Relaxed surfaces of ZnCd3 (P63/mmc)

Miller indices refer to the conventional cell with roughly a = 5.7 Å, c = 5.4 Å. A slab's termination, or an adsorbate's site, needn't be the most stable one. Unless it was free, the lattice is the bulk crystal's, which may come from another functional.

A (0001) slab (18 Cd and 6 Zn atoms), relaxed in r2SCAN+rVV10:
24
Lattice="5.7418 0 0 -2.8709 4.9725 0 0 0 28.2414" pbc="T T F"
Cd 1.439 0.831 7.202
Cd 4.302 0.831 7.202
Cd 2.871 3.31 7.202
Zn 0 3.315 7.386
Cd 0 1.664 10.006
Cd -1.43 4.14 10.006
Cd 1.43 4.14 10.006
Zn 2.871 1.658 10.16
Cd 1.441 0.832 12.755
Cd 4.301 0.832 12.755
Zn 0 3.315 12.819
Cd 2.871 3.309 12.755
Zn 2.871 1.658 15.422
Cd 0 1.664 15.487
Cd -1.43 4.141 15.487
Cd 1.43 4.141 15.487
Zn 0 3.315 18.081
Cd 1.441 0.832 18.235
Cd 4.301 0.832 18.235
Cd 2.871 3.308 18.235
Zn 2.871 1.658 20.855
Cd 0 1.662 21.039
Cd -1.431 4.141 21.039
Cd 1.431 4.141 21.039

A (30-32) slab (48 Cd and 16 Zn atoms), relaxed in r2SCAN+rVV10 with the first 20 atoms held:
64
Lattice="5.7418 0 0 0 19.3799 0 0 0 25.7762" pbc="T T F"
Zn 0 14.11 11.465
Cd 2.871 14.114 11.458
Cd 0 17.335 11.473
Zn 2.871 17.34 11.465
Cd 1.443 0.762 12.181
Cd 4.299 0.762 12.181
Cd 1.443 3.997 12.173
Cd 4.299 3.997 12.173
Cd 0 6.804 12.881
Zn 2.871 6.799 12.888
Zn 0 10.029 12.888
Cd 2.871 10.025 12.896
Cd 1.428 12.832 13.603
Cd 4.314 12.832 13.603
Cd 1.428 16.066 13.596
Cd 4.314 16.066 13.596
Cd 0 2.714 14.318
Zn 2.871 2.719 14.311
Zn 0 18.869 14.311
Cd 2.871 18.873 14.303
Cd 1.428 6.779 7.704
Cd 4.314 6.779 7.704
Cd 0 11.678 7.942
Cd 2.871 9.318 8.125
Zn 2.871 11.937 8.173
Cd 1.449 3.886 8.277
Cd 4.293 3.886 8.277
Zn 0 9.058 8.412
Cd 0 16.576 8.481
Cd 1.431 14.15 8.756
Cd 4.31 14.15 8.756
Zn 2.871 16.514 8.953
Cd 1.462 18.925 9.159
Cd 4.279 18.925 9.159
Zn 2.871 1.896 9.751
Cd 0 2.021 9.921
Zn 0 5.608 10.19
Cd 2.871 5.704 10.253
Cd 1.42 11.382 10.666
Cd 4.322 11.382 10.666
Cd 1.428 8.284 10.774
Cd 4.314 8.284 10.774
Cd 1.443 8.544 15.002
Cd 4.299 8.544 15.002
Cd 1.451 5.447 15.11
Cd 4.291 5.447 15.11
Cd 0 11.124 15.523
Zn 2.871 11.22 15.586
Cd 2.871 14.807 15.855
Zn 0 14.933 16.026
Cd 1.409 17.284 16.618
Cd 4.333 17.284 16.618
Zn 0 0.315 16.823
Cd 1.44 2.678 17.021
Cd 4.302 2.678 17.021
Cd 2.871 0.253 17.295
Zn 2.871 7.77 17.365
Cd 1.422 12.942 17.499
Cd 4.319 12.942 17.499
Zn 0 4.891 17.603
Cd 0 7.51 17.651
Cd 2.871 5.15 17.834
Cd 1.443 10.049 18.072
Cd 4.299 10.049 18.072

A (10-10) slab (18 Cd and 6 Zn atoms), relaxed in r2SCAN+rVV10 with the first 8 atoms held:
24
Lattice="5.5445 0 0 0 5.7418 0 0 0 27.6578" pbc="T T F"
Zn 1.386 0 12.171
Cd 1.386 2.871 12.163
Cd 4.158 1.428 12.996
Cd 4.158 4.314 12.996
Cd 1.386 1.428 14.662
Cd 1.386 4.314 14.662
Zn 4.158 0 15.486
Cd 4.158 2.871 15.495
Cd 1.386 0 7.129
Zn 1.386 2.871 7.344
Cd 4.158 1.455 7.544
Cd 4.158 4.287 7.544
Cd 1.386 1.426 9.742
Cd 1.386 4.315 9.742
Cd 4.158 0 10.322
Zn 4.158 2.871 10.309
Cd 1.386 0 17.336
Zn 1.386 2.871 17.349
Cd 4.158 1.426 17.915
Cd 4.158 4.315 17.915
Cd 1.386 1.455 20.113
Cd 1.386 4.287 20.113
Zn 4.158 2.871 20.314
Cd 4.158 0 20.529

A (11-20) slab (24 Cd and 8 Zn atoms), relaxed in r2SCAN+rVV10 with the first 16 atoms held:
32
Lattice="5.5445 0 0 0 9.9451 0 0 0 24.4358" pbc="T T F"
Cd 1.386 0.833 10.061
Cd 4.158 4.139 10.076
Cd 1.386 5.806 10.076
Cd 4.158 9.112 10.061
Cd 4.158 1.666 11.504
Zn 1.386 3.315 11.504
Zn 4.158 6.63 11.504
Cd 1.386 8.279 11.504
Cd 1.386 0.833 12.947
Cd 4.158 4.139 12.932
Cd 1.386 5.806 12.932
Cd 4.158 9.112 12.947
Zn 4.158 1.658 14.375
Cd 1.386 3.306 14.375
Cd 4.158 6.639 14.375
Zn 1.386 8.288 14.375
Cd 4.81 0.019 7.169
Cd 2.038 9.922 7.181
Cd 2.647 4.533 7.483
Cd 5.416 5.409 7.491
Cd 0.552 2.599 7.79
Cd 3.322 7.342 7.77
Zn 3.414 2.015 8.523
Zn 0.645 7.929 8.526
Cd 1.691 0.401 16.091
Zn 3.087 2.76 16.527
Zn 0.163 7.61 16.535
Cd 4.466 0.149 16.841
Cd 1.605 5.22 16.935
Cd 2.924 7.742 16.879
Cd 4.377 5.145 16.982
Cd 0.256 2.663 17.08

A (30-31) slab (42 Cd and 14 Zn atoms), relaxed in r2SCAN+rVV10 with the first 24 atoms held:
56
Lattice="5.7418 0 0 2.8709 17.361 0 0 0 26.2905" pbc="T T F"
Cd 1.443 4.223 11.156
Cd 4.299 4.223 11.156
Zn 2.871 7.115 11.16
Cd 5.742 7.118 11.152
Cd 1.443 1.089 11.958
Cd 4.299 1.089 11.958
Cd 2.871 15.556 11.963
Zn 5.742 15.558 11.954
Cd 4.299 9.535 12.744
Cd 7.185 9.535 12.744
Zn 2.871 12.427 12.748
Cd 5.742 12.43 12.74
Zn 2.871 3.509 13.542
Cd 1.443 6.402 13.547
Cd 4.299 6.402 13.547
Cd 5.742 3.507 13.551
Cd 2.871 0.381 14.328
Zn 5.742 0.379 14.336
Cd 4.299 14.847 14.332
Cd 7.185 14.847 14.332
Zn 2.871 8.822 15.13
Cd 5.742 8.819 15.139
Cd 4.299 11.714 15.135
Cd 7.185 11.714 15.135
Cd 1.429 2.708 7.244
Cd 4.312 2.714 7.246
Cd 2.874 0.144 7.621
Zn 5.742 0.116 7.684
Cd 2.87 5.049 8.393
Zn 5.742 5.042 8.444
Cd 1.432 7.637 8.657
Cd 4.31 7.639 8.659
Cd 4.314 15.692 9.423
Cd 7.174 15.677 9.416
Cd 5.741 2.024 9.719
Zn 2.87 2.152 9.796
Cd 2.867 9.952 9.965
Zn 5.739 9.975 10.071
Cd 4.296 12.572 10.176
Cd 7.175 12.575 10.169
Cd 1.446 3.364 16.115
Cd 4.309 3.362 16.121
Zn 5.744 5.962 16.22
Cd 2.875 5.985 16.325
Zn 2.872 13.784 16.494
Cd 5.742 13.913 16.572
Cd 1.428 0.244 16.868
Cd 4.31 0.26 16.875
Cd 1.432 8.298 17.631
Cd 4.31 8.3 17.634
Zn 5.742 10.894 17.847
Cd 2.872 10.888 17.897
Zn 5.742 15.821 18.606
Cd 2.868 15.793 18.67
Cd 4.313 13.229 19.047
Cd 7.171 13.222 19.045

A (21-32) slab (42 Cd and 14 Zn atoms), relaxed in r2SCAN+rVV10 with the first 20 atoms held:
56
Lattice="7.9819 0 0 0.2789 12.749 0 0 0 25.264" pbc="T T F"
Cd 1.102 4.451 10.825
Zn 5.233 10.832 10.82
Cd 6.12 5.721 11.078
Cd 2.28 12.102 11.086
Cd 0.075 1.901 11.599
Cd 4.195 8.269 11.591
Cd 5.093 3.172 11.851
Zn 1.242 9.539 11.857
Zn 3.168 5.705 12.375
Cd 7.298 12.073 12.381
Cd 4.055 0.595 12.633
Cd 0.215 6.976 12.642
Cd 2.129 3.142 13.146
Cd 6.271 9.523 13.155
Zn 7.158 4.412 13.413
Cd 3.307 10.794 13.407
Zn 1.102 0.579 13.931
Cd 5.233 6.946 13.937
Cd 6.131 1.849 14.197
Cd 2.269 8.217 14.189
Cd 4.398 1.727 7.798
Cd 6.271 9.842 7.993
Zn 7.078 12.499 7.975
Cd 2.172 3.555 8.237
Cd 7.854 5.388 8.289
Cd 1.381 0.737 8.414
Cd 4.087 11.761 8.376
Zn 7.263 2.536 8.464
Cd 5.103 4.372 8.542
Zn 0.878 7.879 8.461
Zn 5.673 7.15 8.602
Cd 3.508 8.947 8.623
Cd 1.046 10.597 8.876
Cd 3.034 6.248 9.534
Cd 5.72 0.785 10.235
Zn 2.871 1.986 10.543
Cd 7.1 8.58 10.498
Cd 4.384 4.316 14.563
Cd 0.546 10.753 14.613
Zn 5.624 11.844 14.649
Cd 1.432 5.471 14.733
Zn 7.541 8.082 15.109
Cd 2.076 2.131 16.068
Cd 7.589 3.829 16.308
Cd 3.897 10.15 16.318
Cd 4.239 0.304 16.901
Zn 4.898 2.921 16.891
Zn 3.237 7.394 16.868
Cd 1.738 12.141 16.889
Cd 7.106 1.12 16.995
Cd 5.455 5.632 17.093
Cd 6.826 11.072 17.14
Cd 1.201 9.265 17.242
Cd 2.697 4.67 17.321
Cd 5.942 8.377 17.336
Cd 0.388 6.519 17.368

A (21-31) slab (36 Cd and 12 Zn atoms), relaxed in r2SCAN+rVV10 with the first 18 atoms held:
48
Lattice="7.9819 0 0 -2.3441 11.1423 0 0 0 25.0502" pbc="T T F"
Cd 0.963 1.636 10.74
Cd 3.787 7.196 10.75
Cd 5.981 0.377 11.043
Cd 0.823 5.937 11.053
Zn 6.88 3.417 11.638
Cd 1.711 8.991 11.645
Cd 3.927 2.152 11.929
Zn -1.242 7.726 11.935
Cd 4.814 5.205 12.52
Cd -0.343 10.766 12.53
Cd 1.85 3.946 12.823
Cd 4.675 9.506 12.833
Cd -0.075 1.418 13.425
Zn 2.749 6.986 13.418
Zn 4.954 0.153 13.715
Cd -0.204 5.721 13.709
Cd 5.852 3.193 14.31
Cd 0.684 8.775 14.3
Cd 1.849 10.733 7.512
Cd 1.989 3.491 7.744
Cd 1.463 0.659 7.822
Cd -0.073 5.621 8.099
Cd 2.771 6.187 8.15
Cd 3.896 8.769 8.146
Zn 6.727 0.271 8.205
Cd 7.265 2.824 8.538
Cd 0.711 8.411 8.81
Cd 4.403 2.148 8.902
Zn 6.242 7.353 9.34
Cd 5.483 4.81 9.615
Cd -2.03 9.902 10.01
Zn 0.779 11.013 10.068
Zn 2.866 4.21 10.298
Cd 5.543 7.439 14.489
Cd 2.824 1.724 14.578
Zn -1.351 10.65 15.206
Cd 3.522 4.97 15.298
Zn 0.952 3.838 15.492
Cd 4.029 9.972 15.926
Zn 5.036 1.336 16.388
Cd 2.339 7.462 16.429
Cd -0.263 1.664 16.577
Cd 1.116 10.382 16.749
Cd -0.315 5.857 16.763
Cd -1.156 8.59 16.975
Zn 4.938 6.594 17.073
Cd 5.473 3.858 17.297
Cd 2.67 2.557 17.351

A (31-40) slab (48 Cd and 16 Zn atoms), relaxed in r2SCAN+rVV10 with the first 24 atoms held:
64
Lattice="5.5445 0 0 0 20.7023 0 0 0 25.1918" pbc="T T F"
Cd 1.386 3.973 10.649
Zn 1.386 14.332 10.646
Zn 4.158 2.389 11.106
Cd 4.158 12.748 11.104
Cd 1.386 6.774 11.342
Cd 1.386 17.121 11.327
Cd 4.158 5.173 11.804
Cd 4.158 15.52 11.79
Cd 1.386 9.546 12.028
Zn 1.386 19.906 12.026
Zn 4.158 7.962 12.485
Cd 4.158 18.322 12.483
Cd 1.386 1.993 12.707
Cd 1.386 12.348 12.721
Cd 4.158 0.392 13.169
Cd 4.158 10.747 13.183
Zn 1.386 4.777 13.405
Cd 1.386 15.12 13.407
Cd 4.158 3.193 13.862
Zn 4.158 13.536 13.864
Cd 1.386 7.566 14.086
Cd 1.386 17.922 14.1
Cd 4.158 5.965 14.548
Cd 4.158 16.321 14.563
Cd 1.386 0.538 7.14
Cd 1.386 10.595 7.18
Cd 4.158 9.675 7.427
Cd 4.158 19.729 7.548
Cd 4.158 1.886 7.713
Cd 1.386 13.493 7.88
Zn 1.386 3.182 8.001
Zn 4.158 12.302 8.276
Cd 1.386 5.958 8.466
Cd 1.386 16.251 8.553
Cd 4.158 14.977 8.747
Cd 4.158 4.459 8.802
Cd 1.386 19.041 9.046
Zn 1.386 8.664 9.183
Cd 4.158 7.249 9.369
Zn 4.158 17.612 9.531
Cd 1.386 1.123 10.017
Cd 1.386 11.521 9.961
Cd 4.158 9.932 10.351
Cd 4.158 20.397 10.354
Zn 1.386 10.32 14.69
Cd 1.386 20.631 14.783
Cd 4.158 8.737 15.142
Zn 4.158 19.129 15.146
Cd 1.386 13.049 15.726
Cd 1.386 2.653 15.886
Cd 4.158 1.317 16.213
Cd 4.158 11.49 16.19
Cd 1.386 5.413 16.323
Zn 1.386 15.735 16.27
Zn 4.158 4.029 16.519
Cd 4.158 14.281 16.593
Cd 4.158 17.022 17.344
Cd 1.386 18.255 17.252
Cd 4.158 6.589 17.441
Cd 1.386 10.597 17.415
Zn 1.386 0.228 17.488
Cd 1.386 7.848 17.794
Zn 4.158 9.279 17.809
Cd 4.158 19.799 17.889

A (21-32) slab (42 Cd and 14 Zn atoms), relaxed in r2SCAN+rVV10 with the first 24 atoms held:
56
Lattice="7.9819 0 0 0.2789 12.749 0 0 0 24.751" pbc="T T F"
Cd 1.102 4.451 10.307
Zn 5.233 10.832 10.301
Cd 6.12 5.721 10.559
Cd 2.28 12.102 10.567
Cd 0.075 1.901 11.08
Cd 4.195 8.269 11.072
Cd 5.093 3.172 11.333
Zn 1.242 9.539 11.338
Zn 3.168 5.705 11.857
Cd 7.298 12.073 11.862
Cd 4.055 0.595 12.115
Cd 0.215 6.976 12.123
Cd 2.129 3.142 12.628
Cd 6.271 9.523 12.636
Zn 7.158 4.412 12.894
Cd 3.307 10.794 12.888
Zn 1.102 0.579 13.413
Cd 5.233 6.946 13.418
Cd 6.131 1.849 13.679
Cd 2.269 8.217 13.67
Cd 4.206 4.397 14.192
Cd 0.343 10.764 14.183
Cd 1.242 5.667 14.444
Zn 5.372 12.035 14.45
Cd 2.358 3.81 7.732
Cd 6.365 10.099 7.669
Cd 5.151 4.847 7.813
Cd 1.286 1.143 7.912
Cd 7.94 5.895 7.955
Zn 0.997 8.364 7.972
Cd 1.145 11.033 7.976
Zn 5.514 7.46 8.071
Cd 4.073 12.211 8.144
Cd 4.815 2.115 8.168
Cd 3.535 9.356 8.262
Zn 7.385 3.128 8.407
Cd 6.688 0.085 8.958
Cd 2.896 6.514 8.998
Cd 7.145 8.521 9.999
Zn 2.859 2.03 10.11
Zn 7.467 8.088 14.641
Cd 3.181 1.597 14.752
Cd 7.43 3.604 15.753
Cd 3.638 10.033 15.793
Zn 2.941 6.989 16.344
Cd 6.79 0.762 16.489
Cd 5.511 8.003 16.583
Cd 6.532 10.656 16.607
Zn 4.811 2.658 16.68
Zn 1.347 1.754 16.779
Cd 2.386 4.223 16.796
Cd 1.058 8.975 16.839
Cd 1.478 11.834 16.775
Cd 5.175 5.271 16.938
Cd 7.968 6.308 17.019
Cd 3.961 0.019 17.082

A (30-32) slab (48 Cd and 16 Zn atoms), relaxed in r2SCAN+rVV10 with the first 20 atoms held:
64
Lattice="5.7418 0 0 0 19.3799 0 0 0 25.7534" pbc="T T F"
Cd 1.443 15.383 11.458
Cd 4.299 15.383 11.458
Cd 1.443 18.618 11.45
Cd 4.299 18.618 11.45
Cd 0 2.045 12.158
Zn 2.871 2.04 12.165
Zn 0 5.27 12.165
Cd 2.871 5.266 12.173
Cd 1.428 8.073 12.881
Cd 4.314 8.073 12.881
Cd 1.428 11.307 12.873
Cd 4.314 11.307 12.873
Zn 0 14.11 13.588
Cd 2.871 14.114 13.58
Cd 0 17.335 13.596
Zn 2.871 17.34 13.588
Cd 1.443 0.762 14.303
Cd 4.299 0.762 14.303
Cd 1.443 3.997 14.296
Cd 4.299 3.997 14.296
Cd 0 7.746 7.529
Zn 2.871 7.953 7.819
Cd 2.871 5.211 8.01
Cd 1.472 13.174 8.125
Cd 4.27 13.174 8.125
Cd 1.416 10.283 8.188
Cd 4.326 10.283 8.188
Zn 0 5.126 8.278
Cd 1.441 17.945 8.349
Cd 4.301 17.945 8.349
Cd 0 15.542 8.788
Zn 2.871 15.558 8.879
Cd 2.871 0.879 9.241
Zn 0 0.766 9.403
Cd 1.426 3.318 9.844
Cd 4.315 3.318 9.844
Cd 1.417 6.879 10.15
Cd 4.325 6.879 10.15
Cd 0 12.564 10.644
Cd 2.871 9.639 10.72
Zn 2.871 12.705 10.722
Zn 0 9.522 10.767
Zn 2.871 6.675 15.031
Cd 2.871 9.741 15.033
Zn 0 9.858 14.986
Cd 0 6.816 15.109
Cd 1.417 12.501 15.604
Cd 4.325 12.501 15.604
Cd 1.426 16.062 15.909
Cd 4.315 16.062 15.909
Zn 0 18.614 16.351
Cd 2.871 18.501 16.512
Zn 2.871 3.822 16.874
Cd 0 3.838 16.965
Cd 1.441 1.435 17.404
Cd 4.301 1.435 17.404
Zn 0 14.254 17.476
Cd 1.472 6.206 17.628
Cd 4.27 6.206 17.628
Cd 1.416 9.097 17.565
Cd 4.326 9.097 17.565
Cd 2.871 14.169 17.743
Zn 2.871 11.427 17.934
Cd 0 11.634 18.224

A (20-21) slab (30 Cd and 10 Zn atoms), relaxed in r2SCAN+rVV10 with the first 16 atoms held:
40
Lattice="5.7418 0 0 2.8709 12.1529 0 0 0 26.1012" pbc="T T F"
Cd 1.443 4.135 11.723
Cd 4.299 4.135 11.723
Cd 2.871 10.206 11.735
Zn 5.742 10.21 11.727
Cd 1.443 0.924 12.109
Cd 4.299 0.924 12.109
Zn 2.871 7.002 12.105
Cd 5.742 7.006 12.097
Zn 2.871 3.116 13.996
Cd 5.742 3.113 14.004
Cd 4.299 9.194 13.992
Cd 7.185 9.194 13.992
Cd 1.443 5.983 14.378
Cd 4.299 5.983 14.378
Zn 2.871 12.061 14.374
Cd 5.742 12.065 14.366
Cd 2.871 0.69 7.519
Zn 5.742 0.681 7.617
Cd 1.429 3.262 7.679
Cd 4.313 3.262 7.679
Cd 2.871 5.366 9.189
Zn 5.742 5.317 9.26
Cd 4.311 11 9.268
Cd 7.173 11 9.268
Cd 4.308 7.914 9.683
Cd 7.175 7.914 9.683
Cd 5.742 2.141 10.001
Zn 2.871 2.246 10.1
Zn 2.871 7.873 16.001
Cd 5.742 7.977 16.1
Cd 1.434 2.204 16.418
Cd 4.308 2.204 16.418
Zn 5.742 4.801 16.841
Cd 4.302 11.271 16.833
Cd 7.182 11.271 16.833
Cd 2.871 4.753 16.913
Cd 4.313 6.857 18.422
Cd 7.171 6.857 18.422
Zn 5.742 9.437 18.484
Cd 2.871 9.428 18.582
